Relaxed structures: amorphous SiO2/HfO2 with an oxide layer of 75% B and 25% Ac

Each slab has the added oxide between SiO2 below and HfO2 above. Learned potentials melted, quenched and relaxed it. DFT then relaxed only its middle, for up to 12 steps.

A slab (Ac2B6Hf24O108Si24), relaxed in r2SCAN:
164
Lattice="10.5 0 0 0 10.5 0 0 0 29" pbc="T T F"
O 4.412 6.795 5.216
O 7.144 5.593 5.317
O 6.762 8.245 5.355
O 9.366 8.758 5.364
O 7.743 0.365 5.55
O 1.712 7.989 5.546
Si 6.051 6.814 5.731
O 9.973 4.476 5.798
O 1.966 5.513 5.752
Si 2.872 6.86 5.936
Si 7.913 9.271 5.944
O 7.751 3.126 6.095
Si 8.308 4.665 6.121
O 5.55 1.588 6.226
Si 0.274 8.526 6.184
Si 7.18 1.645 6.425
Si 0.908 4.649 6.658
O 0.64 10.018 6.675
O 3.124 0.401 6.776
O 1.903 3.441 7.181
Si 4.538 0.977 7.344
O 5.881 6.712 7.343
O 10.245 7.582 7.384
O 8.402 5.485 7.518
O 3.268 7.054 7.514
Si 1.796 0.036 7.646
O 7.734 9.245 7.593
O 4.245 4.676 7.718
O 7.498 1.3 8.003
O 0.429 5.288 8.09
Si 4.544 6.226 8.101
Si 3.195 3.532 8.193
Si 9.655 6.299 8.169
O 5.365 10.351 8.194
O 4.045 2.17 8.301
O 1.057 1.199 8.541
Si 6.973 10.341 8.552
O 2.264 9.379 8.692
O 2.665 3.998 9.642
O 4.82 6.448 9.675
O 9.33 6.559 9.689
Si 0.866 1.143 10.17
Si 2.594 9.431 10.233
O 7.107 10.166 10.153
O 10.099 0.226 10.605
O 4.128 9.187 10.616
O 2.187 0.406 10.777
O 0.788 2.604 10.831
O 1.676 8.313 10.991
Si 1.966 3.708 11.06
Si 5.532 6.218 11.115
O 7.126 6.513 11.07
Si 8.695 6.85 11.121
O 9.043 8.387 11.395
O 5.221 4.732 11.624
Si 6.893 0.163 11.71
O 1.268 5.038 11.66
O 6.47 1.7 11.761
Si 9.61 9.813 11.86
O 3.105 3.178 12.07
O 4.921 7.269 12.198
Si 4.51 8.82 12.151
O 9.417 6.003 12.306
O 8.311 0.013 12.513
O 5.775 9.758 12.507
Si 1.593 8.519 12.597
B 6.573 2.595 12.824
Si 4.333 3.981 12.796
Si 0.414 5.681 12.87
O 0.372 9.565 12.897
O 3.112 8.972 13.053
O 7.733 3.117 13.222
O 1.209 7.102 13.303
O 5.372 2.918 13.458
O 3.767 5.006 13.851
O 0.319 4.882 14.244
Ac 8.761 3.817 15.11
Ac 2.736 6.257 15.45
O 4.218 8.436 15.806
B 4.458 9.658 15.908
O 4.702 0.406 15.968
O 9.432 0.102 16.123
O 7.281 1.91 16.074
O 9.002 7.33 16.3
O 5.52 4.152 16.437
O 7.331 5.661 16.45
B 7.765 6.971 16.685
Hf 5.388 2.206 16.834
O 1.411 8.046 16.801
Hf 10.084 8.953 16.815
O 2.427 4.633 17.067
B 6.166 5.137 17.112
O 1.402 1.139 17.211
O 9.839 2.525 17.173
O 6.865 7.811 17.274
Hf 8.356 1.105 17.539
B 0.623 2.149 17.564
B 7.065 8.96 17.979
O 8.359 9.476 18.12
O 3.946 2.054 18.287
O 5.817 5.616 18.303
O 6.032 9.688 18.429
O 6.526 2.169 18.459
O 0.409 9.497 18.619
O 0.644 6.18 18.728
O 1.053 2.807 18.769
Hf 1.86 7.926 18.813
Hf 2.183 4.702 18.948
Hf 2.381 0.846 19.101
O 3.197 9.468 19.077
O 3.255 6.54 19.245
O 9.082 1.081 19.563
O 8.967 4.361 19.871
O 3.799 4.146 20.003
Hf 5.173 2.514 20.081
Hf 5.061 5.881 20.116
Hf 10.042 2.77 20.244
O 8.852 7.814 20.171
Hf 9.761 9.581 20.234
Hf 5.02 9.739 20.188
Hf 9.873 6.096 20.256
O 3.777 0.982 20.521
O 0.946 0.832 20.613
O 5.71 7.831 20.597
O 0.906 7.985 20.648
O 6.255 0.774 20.719
O 6.19 4.282 20.713
O 0.91 4.403 20.702
O 4.977 2.599 22.315
O 10.231 2.598 22.29
O 4.976 6.098 22.313
O 10.229 6.096 22.29
O 4.976 9.598 22.314
O 10.229 9.597 22.29
O 2.259 2.591 22.5
O 7.504 2.6 22.498
O 2.258 6.093 22.497
O 7.503 6.098 22.499
O 2.259 9.593 22.5
O 7.501 9.599 22.501
Hf 1.144 0.842 22.778
Hf 6.389 0.849 22.796
Hf 1.144 4.342 22.776
Hf 6.389 4.348 22.796
Hf 1.143 7.843 22.776
Hf 6.389 7.847 22.796
Hf 3.724 2.592 23.898
Hf 8.981 2.597 23.878
Hf 3.723 6.092 23.895
Hf 8.981 6.096 23.878
Hf 3.724 9.592 23.897
Hf 8.98 9.597 23.878
O 10.272 0.847 24.246
O 10.274 4.344 24.246
O 10.273 7.848 24.245
O 2.576 0.842 24.318
O 5.019 0.846 24.27
O 7.833 0.85 24.313
O 2.576 4.342 24.313
O 5.019 4.346 24.272
O 7.834 4.349 24.314
O 2.576 7.842 24.314
O 5.019 7.844 24.271
O 7.834 7.847 24.312

A slab (Ac2B6Hf24O108Si24), relaxed in r2SCAN:
164
Lattice="10.5 0 0 0 10.5 0 0 0 29" pbc="T T F"
O 4.008 6.889 5.29
O 0.987 2.714 5.428
O 1.86 5.415 5.416
O 1.375 8.033 5.474
O 0.278 0.039 5.62
O 5.607 4.732 5.66
O 6.736 7.254 5.675
O 9.162 8.438 5.828
Si 2.464 6.873 5.887
O 5.872 1.86 6.011
Si 0.933 4.253 6.05
Si 5.41 6.345 5.984
Si 0.179 8.973 6.127
O 9.908 4.815 6.155
Si 1.073 1.298 6.28
O 6.916 9.828 6.274
O 2.594 0.757 6.501
Si 6.163 3.413 6.478
O 7.766 3.491 6.496
Si 7.649 8.38 6.466
Si 6.219 0.589 7.008
Si 8.824 4.387 7.296
O 2.664 7.051 7.507
O 1.383 4.031 7.579
O 5.21 6.527 7.583
O 4.829 0.07 7.704
O 0.377 8.959 7.725
O 0.527 1.597 7.809
Si 3.307 0.58 7.956
O 5.564 3.476 7.978
O 8.032 5.595 7.975
O 7.292 1.156 8.12
O 7.77 8.082 8.076
Si 3.836 6.4 8.434
O 9.531 3.603 8.536
O 3.392 2.081 8.578
Si 0.557 3.048 8.558
O 3.46 4.846 8.556
Si 4.21 3.451 8.842
O 2.446 10.055 8.918
Si 7.731 6.751 9.043
Si 0.747 9.627 9.118
O 9.84 0.062 9.395
Si 8.317 0.769 9.444
O 6.486 6.087 9.869
O 3.841 7.033 9.927
O 8.481 2.216 10.146
O 1.079 3.11 10.063
O 8.851 7.148 10.112
O 0.724 8.438 10.222
O 4.936 3.692 10.302
O 0.421 5.715 10.49
O 7.558 10.458 10.655
Si 10.309 7.204 10.798
Si 5.933 4.881 10.851
Si 0.662 4.25 11.162
Si 8.359 3.042 11.509
O 7.249 4.193 11.487
Si 4.058 6.917 11.556
O 9.806 3.677 11.897
O 5.041 5.672 11.932
O 1.936 4.403 12.115
O 4.799 8.267 12.057
Si 7.641 0.281 12.26
O 2.674 6.666 12.363
O 10.114 7.428 12.37
O 7.906 1.903 12.61
B 1.986 5.579 12.882
O 6.201 10.367 12.882
O 8.872 10.139 13.072
Si 5.819 8.794 13.204
O 7.195 7.973 13.349
Hf 9.125 8.171 13.856
O 1.258 5.597 13.995
O 3.898 3.255 14.301
B 3.091 2.159 14.45
O 4.987 8.844 14.595
O 1.761 2.116 14.779
O 3.753 0.988 14.855
Ac 9.674 1.535 14.859
O 10.475 9.394 15.017
O 3.604 6.343 15.073
O 9.684 3.771 15.274
O 9.398 6.827 15.268
Hf 0.17 5.348 15.637
Hf 5.513 1.713 15.709
O 6.116 3.72 15.757
B 3.046 7.294 15.835
B 5.142 8.224 15.79
O 7.283 0.735 15.881
Hf 3.982 4.577 15.905
O 1.673 7.435 16.008
O 6.3 7.773 16.263
Si 0.807 8.826 16.271
O 3.937 8.107 16.55
Hf 2.434 1.23 16.666
O 2.075 4.736 16.755
O 2.002 9.809 16.761
O 3.961 2.683 16.935
B 6.775 3.731 17.012
O 0.483 1.639 17.105
O 4.938 0.433 17.221
O 5.049 5.538 17.337
O 7.462 4.777 17.504
O 10.352 8.618 17.54
O 6.534 2.473 17.641
O 10.302 5.521 17.775
Hf 6.944 6.732 17.83
Hf 6.971 0.295 17.93
O 7.501 8.922 18.257
O 8.853 0.578 18.748
O 2.651 1.125 18.723
Hf 1.632 5.02 18.748
B 9.939 6.378 18.773
O 8.719 6.93 18.942
Hf 0.171 1.569 19.048
Hf 4.519 2.044 18.985
Ac 3.286 9 19.009
O 3.191 3.8 19.148
O 2.996 6.514 19.069
Hf 9.356 9.021 19.158
Hf 4.604 5.264 19.268
O 5.864 6.905 19.512
O 5.67 0.314 19.574
O 0.57 3.45 19.602
O 0.472 6.816 19.586
O 5.655 3.559 19.717
O 0.606 10.214 19.675
O 4.475 1.745 21.299
O 9.725 1.748 21.287
O 4.475 5.244 21.299
O 9.729 5.25 21.284
O 4.471 8.752 21.299
O 9.725 8.759 21.285
O 1.757 1.749 21.49
O 7.003 1.746 21.493
O 1.757 5.247 21.486
O 7.003 5.249 21.485
O 7.001 8.749 21.486
O 1.754 8.751 21.492
Hf 0.64 0.001 21.772
Hf 0.642 3.497 21.77
Hf 5.889 3.497 21.779
Hf 0.644 6.998 21.768
Hf 5.888 6.998 21.779
Hf 5.886 10.498 21.782
Hf 3.226 1.746 22.885
Hf 8.48 1.747 22.875
Hf 3.225 5.244 22.883
Hf 8.479 5.249 22.869
Hf 3.224 8.748 22.885
Hf 8.478 8.749 22.871
O 9.774 0.001 23.248
O 9.773 3.5 23.241
O 9.776 7.001 23.238
O 2.079 -0.001 23.306
O 2.078 3.498 23.306
O 4.523 3.494 23.255
O 7.334 3.502 23.3
O 2.081 6.995 23.301
O 4.524 6.997 23.255
O 7.335 7 23.299
O 4.522 10.497 23.26
O 7.333 10.496 23.304

A slab (Ac2B6Hf24O108Si24), relaxed in r2SCAN:
164
Lattice="10.5 0 0 0 10.5 0 0 0 29" pbc="T T F"
O 7.545 0.778 5.21
O 10.329 0.141 5.327
O 1.851 8.677 5.438
O 4.796 1.503 5.554
O 2.276 0.732 5.704
O 6.737 3.185 5.722
O 2.401 5.958 5.656
Si 8.825 0.057 5.939
O 4.416 7.71 5.939
O 8.548 8.969 5.934
Si 6.364 1.635 5.967
Si 1.202 10.078 6.032
O 6.147 5.694 6.134
Si 2.773 7.508 6.092
O 2.776 3.269 6.214
Si 3.366 1.736 6.321
Si 2.027 4.667 6.624
O 0.393 4.509 6.67
Si 6.69 4.343 6.835
O 9.346 6.672 6.875
Si 5.548 6.995 6.896
Si 8.456 7.984 7.2
O 8.212 4.478 7.378
O 6.854 7.806 7.408
O 8.913 0.657 7.471
O 6.475 1.238 7.55
Si 9.656 5.201 7.486
O 0.888 9.844 7.622
O 2.497 7.604 7.691
O 3.584 1.217 7.837
O 5.593 3.934 7.977
O 2.55 5.073 8.112
O 4.798 6.534 8.256
Si 7.773 1.135 8.533
O 9.142 8.653 8.504
Si 3.217 6.475 8.602
Si 0.05 9.358 8.924
O 10.115 5.268 9.033
O 8.27 2.541 9.206
Si 3.86 1.287 9.384
Si 5.323 3.737 9.597
O 7.39 0.215 9.806
O 5.202 2.123 9.758
O 0.863 8.251 9.805
O 10.242 0.088 9.947
O 2.565 2.031 10.03
O 4.102 10.331 9.994
O 3.141 6.605 10.188
O 6.649 4.341 10.307
O 3.98 4.162 10.463
Si 7.918 3.354 10.581
Si 10.425 5.071 10.591
O 1.322 4.278 10.843
Si 2.627 3.349 10.974
O 9.186 4.168 11.166
B 0.657 7.849 11.154
Si 7.312 0.649 11.384
O 10.469 6.493 11.352
Si 4.495 10.004 11.534
O 7.371 2.254 11.627
Si 3.327 7.267 11.636
O 4.453 8.416 11.607
Si 10.132 10.36 11.556
O 10.284 8.787 11.887
O 5.956 0.031 11.985
O 1.855 7.788 12.014
O 8.655 0.158 12.13
O 0.751 0.814 12.218
O 3.38 0.177 12.482
O 2.618 2.705 12.506
Si 2.171 1.161 12.905
O 3.869 6.365 12.892
Ac 10.308 7.265 14.002
B 4.118 7.071 14.091
O 5.252 7.695 14.413
O 1.972 0.887 14.491
O 8.23 7.911 14.653
O 5.924 3.025 14.993
O 3.118 6.885 15.04
O 1.356 9.031 14.992
B 1.912 10.261 15.266
B 6.612 2.395 15.819
Ac 4.01 4.515 15.767
Hf 6.743 7.748 15.818
O 1.819 3.666 15.856
O 10.073 5.965 15.953
O 2.568 10.233 16.476
O 5.903 6.038 16.555
Hf 2.462 8.008 16.621
O 7.26 1.74 16.689
O 6.335 9.344 16.889
B 1.336 3.357 17.032
O 2.73 5.97 17.48
O 8.042 7.176 17.731
O 0.843 7.731 17.723
O 1.695 2.205 17.757
Hf 9.828 5.966 17.791
O 0.57 4.173 17.917
O 4.987 3.921 18.019
O 3.758 8.7 17.985
Hf 6.618 0.331 18.111
O 8.218 4.551 18.203
O 4.69 1.106 18.252
Hf 2.769 0.459 18.432
Hf 6.446 5.619 18.437
O 8.62 10.261 18.415
O 0.712 10.359 18.629
B 9.853 0.244 19.114
Si 3.014 5.866 19.058
O 4.582 6.227 19.196
O 9.811 1.69 19.454
Hf 8.165 8.371 19.52
O 6.733 1.868 19.56
Hf 4.853 2.762 19.589
Hf 1.072 3.033 19.635
Hf 0.96 8.49 19.648
Hf 8.254 3.204 19.718
O 9.824 7.226 19.671
Hf 4.639 8.212 19.73
O 6.566 7.197 19.802
O 2.885 1.949 19.9
O 2.668 4.523 19.923
O 2.495 7.139 19.924
O 6.251 9.647 19.874
O 2.886 9.691 20.124
O 6.431 4.314 20.163
O 9.955 4.256 20.221
O 9.787 9.758 20.261
O 1.108 3.249 21.803
O 4.609 3.249 21.801
O 8.111 3.251 21.799
O 1.101 8.5 21.796
O 4.61 8.499 21.796
O 8.12 8.501 21.796
O 1.108 0.527 21.99
O 4.609 0.524 21.992
O 8.111 0.527 21.987
O 1.106 5.775 21.992
O 4.607 5.774 21.993
O 8.108 5.777 21.988
Hf 2.855 4.66 22.286
Hf 6.359 4.66 22.283
Hf 9.856 4.658 22.283
Hf 2.856 9.913 22.279
Hf 6.362 9.912 22.277
Hf 9.859 9.908 22.281
Hf 1.108 1.993 23.385
Hf 4.609 1.996 23.382
Hf 8.111 1.994 23.381
Hf 1.105 7.247 23.38
Hf 4.608 7.246 23.379
Hf 8.11 7.246 23.379
O 2.854 8.54 23.747
O 6.361 8.539 23.747
O 2.858 0.847 23.806
O 6.36 0.847 23.805
O 9.858 0.843 23.808
O 2.858 3.289 23.758
O 6.36 3.288 23.754
O 9.854 3.286 23.757
O 2.857 6.1 23.808
O 6.359 6.099 23.806
O 9.855 6.095 23.808
O 9.859 8.538 23.759

A slab (Ac2B6Hf24O108Si24), relaxed in r2SCAN:
164
Lattice="10.5 0 0 0 10.5 0 0 0 29" pbc="T T F"
O 3.939 5.173 5.393
O 6.318 6.711 5.37
O 8.316 8.392 5.549
O 1.421 1.264 5.624
O 9.181 1.003 5.69
O 1.202 4.577 5.689
O 3.978 0.631 5.825
O 0.269 9.429 5.825
O 8.992 4.563 5.887
O 10.44 6.802 5.896
O 5.67 9.144 5.857
O 6.534 1.057 6.049
Si 5.37 5.598 6.062
Si 6.825 8.054 6.132
Si 0.126 0.5 6.208
O 6.305 4.277 6.218
Si 2.709 4.539 6.281
Si 9.786 8.22 6.255
Si 10.389 5.257 6.369
Si 5.329 0.082 6.499
Si 2.78 1.459 6.493
O 3.137 3.019 6.578
Si 7.97 1.132 6.772
Si 7.769 4.099 6.877
O 8.038 2.604 7.407
O 4.993 6.322 7.463
O 2.613 5.385 7.665
O 0.086 0.824 7.82
O 7.034 8.044 7.761
O 9.595 8.329 7.871
O 8.042 10.459 7.884
O 2.591 0.856 7.994
O 10.423 5.112 8.004
O 5.168 0.045 8.122
O 7.86 4.992 8.226
Si 8.206 8.943 8.449
Si 3.793 6.082 8.506
Si 1.27 0.757 8.921
Si 9.235 4.966 9.096
O 3.389 7.572 9.259
O 4.367 2.241 9.386
Si 5.125 0.799 9.521
O 1.65 9.765 9.499
O 4.183 4.996 9.652
O 1.234 1.995 9.941
O 8.702 3.521 9.924
O 6.643 1.291 9.951
Si 3.013 9.001 10.073
O 8.344 9.008 10.062
Si 4.508 3.559 10.334
O 9.522 6.019 10.257
O 4.241 10.118 10.295
Si 7.407 2.688 10.563
O 6.067 3.628 10.807
Si 1.895 2.355 11.392
O 3.296 3.232 11.417
O 2.454 8.757 11.606
Si 8.982 9.137 11.568
O 10.456 9.829 11.644
O 8.008 2.069 11.926
Si 9.396 6.105 11.885
O 2.083 0.899 12.072
O 0.803 3.33 12.076
O 9.148 7.664 12.207
Si 1.46 9.885 12.275
O 8.178 5.202 12.399
O 7.983 9.996 12.506
O 0.28 5.595 12.574
B 0.852 4.407 12.925
Si 7.574 0.976 13.035
O 6.064 1.074 13.541
O 5.788 5.298 13.572
Si 7.326 5.046 13.79
O 1.444 9.735 13.89
O 1.482 4.265 14.129
O 7.507 3.461 14.242
O 8.547 1.333 14.354
B 2.135 0.224 14.62
B 8.507 2.683 14.697
Ac 3.876 5.185 14.809
O 8.044 5.986 14.896
O 3.422 0.017 14.969
O 1.46 1.355 14.953
Hf 5.104 0.95 15.277
O 9.485 3.2 15.491
O 4.201 2.782 15.561
O 6.088 9.622 15.614
O 0.153 6.757 15.677
O 4.95 7.397 15.709
Hf 1.006 3.081 15.757
B 5.663 8.471 16.163
O 2.51 6.88 16.279
B 1.225 7.346 16.263
Hf 8.985 6.127 16.589
Ac 9.317 10.044 16.773
O 2.331 4.001 16.915
O 0.9 8.472 17.073
O 5.453 1.447 17.282
O 8.073 1.48 17.323
O 0.318 1.781 17.327
O 7.742 4.548 17.266
O 8.412 7.898 17.284
O 10.401 4.682 17.39
O 4.856 4.94 17.466
O 5.783 8.325 17.581
Hf 4.055 2.994 17.685
Hf 4.171 6.964 17.718
Hf 9.073 3.103 17.871
O 3.098 0.69 18.282
O 3.325 8.83 18.527
B 3.85 10.104 18.697
Hf 6.7 1.242 18.887
Hf 1.329 4.79 18.875
Hf 6.564 4.796 18.949
O 2.592 6.386 18.884
Hf 1.342 1.424 19.03
Hf 1.356 8.141 19.012
Hf 7.13 8.06 19.034
O 7.778 9.993 18.976
O 2.547 3.101 19.159
O 7.901 6.266 19.23
O 7.745 3.031 19.347
O 0.418 10.04 19.306
O 5.255 3.044 19.374
O 0.161 6.575 19.418
O 5.362 6.614 19.421
O 5.021 10.259 19.403
O 10.489 3.07 19.473
O 1.218 1.298 21.087
O 6.469 1.298 21.089
O 1.219 4.807 21.085
O 6.469 4.803 21.088
O 1.221 8.305 21.086
O 6.47 8.304 21.088
O 3.942 1.308 21.282
O 9.191 1.309 21.282
O 3.942 4.807 21.283
O 9.19 4.808 21.281
O 3.942 8.306 21.282
O 9.193 8.306 21.282
Hf 5.056 3.058 21.575
Hf 10.305 3.059 21.571
Hf 5.057 6.558 21.572
Hf 10.307 6.557 21.57
Hf 5.057 10.057 21.572
Hf 10.307 10.057 21.57
Hf 2.471 1.304 22.671
Hf 7.721 1.305 22.673
Hf 2.47 4.806 22.671
Hf 7.722 4.806 22.673
Hf 2.471 8.306 22.671
Hf 7.723 8.305 22.672
O 1.179 3.058 23.041
O 6.428 3.056 23.046
O 1.178 6.559 23.043
O 6.428 6.56 23.044
O 1.178 10.057 23.043
O 6.429 10.058 23.044
O 3.619 3.056 23.099
O 8.87 3.058 23.098
O 3.619 6.556 23.096
O 8.87 6.555 23.097
O 3.619 10.056 23.095
O 8.87 10.056 23.095

A slab (Ac2B6Hf24O108Si24), relaxed in r2SCAN:
164
Lattice="10.5 0 0 0 10.5 0 0 0 29" pbc="T T F"
O 1.486 5.811 5.167
O 2.027 2.975 5.423
O 1.448 0.438 5.461
O 0.643 8.482 5.524
O 9.312 0.175 5.842
O 3.98 1.221 5.838
O 10.128 4.132 5.92
Si 1.259 4.335 5.88
O 6.756 0.891 6.004
Si 1.515 7.2 6.076
O 5.111 9.277 6.085
Si 0.287 9.986 6.083
Si 2.407 1.551 6.157
O 3.102 7.544 6.29
Si 5.26 0.381 6.409
Si 8.188 0.898 6.816
Si 4.492 8.036 6.968
O 8.543 2.497 7.143
O 7.865 5.227 7.097
Si 9.067 4.085 7.175
O 5.612 6.841 7.163
O 1.867 4.511 7.383
O 0.76 6.857 7.482
O 0.387 9.993 7.706
O 2.063 1.444 7.787
O 5.217 0.581 8.01
Si 6.961 6.324 7.962
O 8.077 10.421 8.161
Si 0.943 5.465 8.303
O 10.018 4.666 8.426
O 7.754 7.709 8.395
O 4.125 8.691 8.425
Si 0.948 0.635 8.707
Si 7.735 9.164 9.134
Si 4.861 9.972 9.118
O 6.322 5.577 9.232
O 10.323 1.397 9.628
O 1.656 5.592 9.715
O 6.246 9.346 9.71
O 1.824 10.354 9.839
O 4.296 0.296 10.349
O 8.747 9.216 10.395
O 1.121 7.952 10.49
Si 6.326 5.667 10.829
O 8.559 2.694 10.917
Si 1.206 6.441 11
Si 10.093 2.12 11.116
Si 1.584 9.374 11.091
O 1.017 2.927 11.209
O 7.618 6.549 11.21
O 3.392 4.137 11.326
O 6.422 4.168 11.363
O 10.259 5.874 11.443
O 4.965 6.269 11.495
Si 4.684 0.88 11.795
O 6.107 1.677 11.793
Si 7.206 2.867 11.837
Si 9.263 9.334 11.918
O 0.29 9.882 11.916
Si 2.418 3.027 12.003
O 2.336 6.339 12.147
O 2.812 9.203 12.089
O 3.343 1.72 12.17
Si 3.714 5.493 12.165
Si 8.918 6.42 12.162
O 9.98 1.669 12.712
O 9.236 7.909 12.667
O 4.806 10.19 12.885
O 8.457 10.379 12.856
B 3.837 9.21 13.02
O 8.53 5.386 13.305
O 7.717 3.13 13.368
B 9.123 0.914 13.506
O 2.108 3.518 13.535
O 3.994 5.014 13.718
B 8.493 4.176 13.918
O 3.914 8.32 14.016
B 3.152 4.04 14.268
O 8.936 1.081 14.846
O 9.062 3.968 15.105
O 8.106 7.586 15.202
B 7.01 7.038 15.348
O 3.409 3.608 15.503
O 5.843 6.563 15.55
O 6.238 3.455 15.784
Hf 7.945 2.561 15.989
Hf 4.1 8.201 16.009
O 5.705 9.577 16.247
Hf 4.922 4.781 16.415
O 2.635 9.395 16.448
O 3.442 6.3 16.553
Ac 8.659 9.402 16.846
B 5.681 0.247 16.935
Ac 1.738 2.175 16.988
O 6.973 0.893 17.116
O 4.606 0.833 17.521
O 10.456 0.514 17.646
O 0.833 4.307 17.599
O 8.639 2.879 17.793
O 3.815 4.13 17.978
O 9.546 7.705 17.989
O 6.322 5.137 18.084
O 4.28 8.223 18.174
Hf 2.255 5.603 18.286
O 1.595 7.472 18.3
Hf 2.496 9.244 18.442
O 6.971 7.783 18.51
O 2.35 0.764 18.814
Si 7.099 6.254 19.035
Hf 7.494 1.423 19.143
Hf 9.956 4.036 19.269
O 5.886 2.534 19.514
Hf 4.319 1.079 19.583
O 0.681 2.582 19.562
Hf 10.466 7.488 19.595
O 6.091 10.306 19.591
Hf 0.165 0.648 19.653
Hf 4.882 4.393 19.726
O 0.676 5.628 19.743
O 8.742 10.361 19.657
O 8.537 5.887 19.756
Hf 5.412 8.391 19.771
O 0.917 9.307 19.884
O 3.381 5.822 19.977
O 8.597 2.696 20.206
O 3.497 2.801 20.194
O 5.982 6.267 20.234
O 3.672 9.602 20.162
O 9.873 0.913 21.742
O 9.875 4.41 21.745
O 9.878 7.907 21.746
O 4.627 0.904 21.754
O 4.631 4.406 21.752
O 4.631 7.898 21.757
O 2.1 0.899 21.938
O 7.346 0.914 21.946
O 2.1 4.398 21.94
O 2.104 7.897 21.945
O 7.349 7.91 21.949
O 7.348 4.415 21.951
Hf 3.216 2.65 22.231
Hf 8.462 2.663 22.23
Hf 3.218 6.147 22.235
Hf 8.464 6.162 22.235
Hf 3.217 9.65 22.236
Hf 8.461 9.662 22.229
Hf 0.626 0.901 23.326
Hf 5.878 0.908 23.339
Hf 0.628 4.399 23.329
Hf 5.877 4.409 23.341
Hf 0.629 7.899 23.33
Hf 5.879 7.906 23.344
O 4.584 2.658 23.708
O 9.834 2.659 23.702
O 4.581 6.15 23.717
O 9.832 6.157 23.708
O 4.58 9.656 23.715
O 9.831 9.662 23.7
O 1.776 2.647 23.753
O 7.027 2.66 23.761
O 1.773 6.146 23.754
O 7.026 6.162 23.767
O 1.771 9.649 23.753
O 7.023 9.66 23.758

A slab (Ac2B6Hf24O108Si24), relaxed in r2SCAN:
164
Lattice="10.5 0 0 0 10.5 0 0 0 29" pbc="T T F"
O 1.109 0.936 5.348
O 3.78 10.468 5.269
O 6.567 9.819 5.528
O 9.047 0.356 5.559
O 8.426 7.992 5.686
Si 2.573 0.771 6.029
Si 8.095 9.594 6.06
Si 10.237 1.318 6.183
O 10.096 2.97 6.193
O 6.473 6.124 6.185
Si 5.128 10.182 6.193
O 3.135 2.263 6.367
O 8.878 5.301 6.432
Si 7.968 6.648 6.542
O 5.051 3.951 6.712
O 5.435 1.147 6.875
O 4.681 8.892 7.078
Si 4.541 2.48 7.163
Si 9.962 4.317 7.155
Si 5.628 5.337 7.336
O 0.673 5.413 7.435
O 2.347 10.496 7.464
O 10.433 0.871 7.737
O 8.275 9.634 7.673
O 4.578 6.407 7.943
O 2.32 7.533 7.853
O 7.896 7.128 8.111
Si 3.906 7.888 8.092
Si 0.96 6.769 8.329
O 10.276 7.886 8.316
O 6.603 4.826 8.534
Si 1.273 0.52 8.569
O 9.624 3.639 8.602
Si 8.754 8.41 8.625
O 4.354 2.448 8.77
O 1.915 1.778 9.35
O 2.545 4.216 9.388
O 4.046 8.573 9.52
Si 3.129 2.753 9.702
O 1.142 6.314 9.882
O 0.978 10.139 9.927
O 8.385 8.928 10.066
Si 9.407 3.636 10.222
Si 6.69 5.14 10.163
Si 1.662 4.943 10.54
O 8.15 4.597 10.596
O 6.584 6.68 10.674
O 9.062 2.186 10.825
O 0.317 4.117 10.896
O 5.431 4.476 10.991
Si 3.663 8.713 11.066
O 3.668 2.669 11.243
Si 1.618 0.198 11.336
O 3.229 10.316 11.315
O 2.446 7.805 11.523
O 6.72 1.062 11.592
Si 8.702 8.913 11.641
O 2.801 5.029 11.751
Si 8.233 1.327 11.944
O 1.207 1.642 11.933
Si 4.16 4.104 11.918
O 9.853 7.845 11.865
O 4.973 8.364 11.885
Si 6.254 7.415 12.099
O 9.1 10.417 12.106
O 7.415 8.458 12.488
O 1.121 9.744 12.587
Hf 1.013 7.562 12.829
O 0.504 5.662 13.241
Ac 5.001 1.04 13.263
O 6.106 6.324 13.27
Si 1.312 2.038 13.545
O 8.321 1.984 13.453
O 4.63 3.724 13.455
B 0.385 10.075 13.711
O 2.795 1.909 14.002
O 0.523 3.388 14.03
O 0.382 0.828 14.245
B 0.588 4.747 14.211
O 4.618 9.538 14.236
O 2.325 7.501 14.417
O -0.001 8.989 14.423
O 3.165 5.099 14.513
B 3.945 4 14.708
B 6.134 6.242 14.669
O 6.963 5.235 15.155
Si 2.265 6.148 15.312
Hf 8.34 1.95 15.404
O 5.372 7.027 15.425
O 0.847 5.297 15.525
O 6.436 1.38 15.641
Hf 4.05 8.535 15.694
O 4.1 3.443 15.916
O 8.479 3.757 16.201
B 7.604 4.863 16.309
O 2.339 9.549 16.32
O 9.375 0.686 16.443
Hf 0.308 9.753 16.398
O 2.853 6.778 16.643
O 4.554 0.37 16.748
B 5.519 1.307 16.681
O 7.618 5.499 17.503
O 10.262 8.246 17.471
O 5.602 2.242 17.709
O 4.575 8.541 17.823
Hf 3.798 3.542 18.024
O 4.884 5.309 18.056
O 1.067 0.021 18.195
Hf 3.173 10.247 18.192
Ac 10.047 5.285 18.262
O 2.327 4.91 18.497
O 2.631 1.885 18.604
Hf 3.352 6.679 18.574
O 2.232 8.35 19.075
O 6.962 0.12 19.229
Hf 6.392 5.512 19.362
O 7.178 7.328 19.356
Hf 0.294 8.744 19.396
Hf 5.977 8.904 19.426
Hf 0.766 1.631 19.509
O 10.226 3.214 19.451
Hf 6.412 2.055 19.577
O 7.43 3.724 19.572
O 4.741 3.347 19.87
O 10.011 7.008 19.903
O 4.356 10.354 19.861
O 9.998 0.062 19.994
O 4.722 6.998 19.995
O 0.652 1.756 21.555
O 5.905 1.757 21.561
O 0.655 5.253 21.553
O 5.905 5.258 21.561
O 0.654 8.754 21.555
O 5.908 8.754 21.559
O 8.626 1.758 21.749
O 8.628 5.26 21.748
O 8.629 8.758 21.749
O 3.38 1.759 21.757
O 3.378 5.26 21.756
O 3.377 8.761 21.757
Hf 4.494 0.009 22.048
Hf 9.743 0.009 22.037
Hf 4.494 3.511 22.046
Hf 9.742 3.508 22.035
Hf 4.492 7.011 22.047
Hf 9.744 7.008 22.036
Hf 1.906 1.758 23.141
Hf 7.159 1.756 23.143
Hf 1.906 5.256 23.142
Hf 7.161 5.258 23.142
Hf 1.904 8.757 23.143
Hf 7.162 8.755 23.143
O 0.613 0.008 23.51
O 5.867 0.007 23.518
O 0.613 3.509 23.509
O 5.866 3.511 23.518
O 0.612 7.008 23.51
O 5.866 7.013 23.517
O 3.053 0.009 23.572
O 8.309 0.007 23.564
O 3.054 3.509 23.569
O 8.307 3.508 23.561
O 3.052 7.009 23.57
O 8.309 7.007 23.566
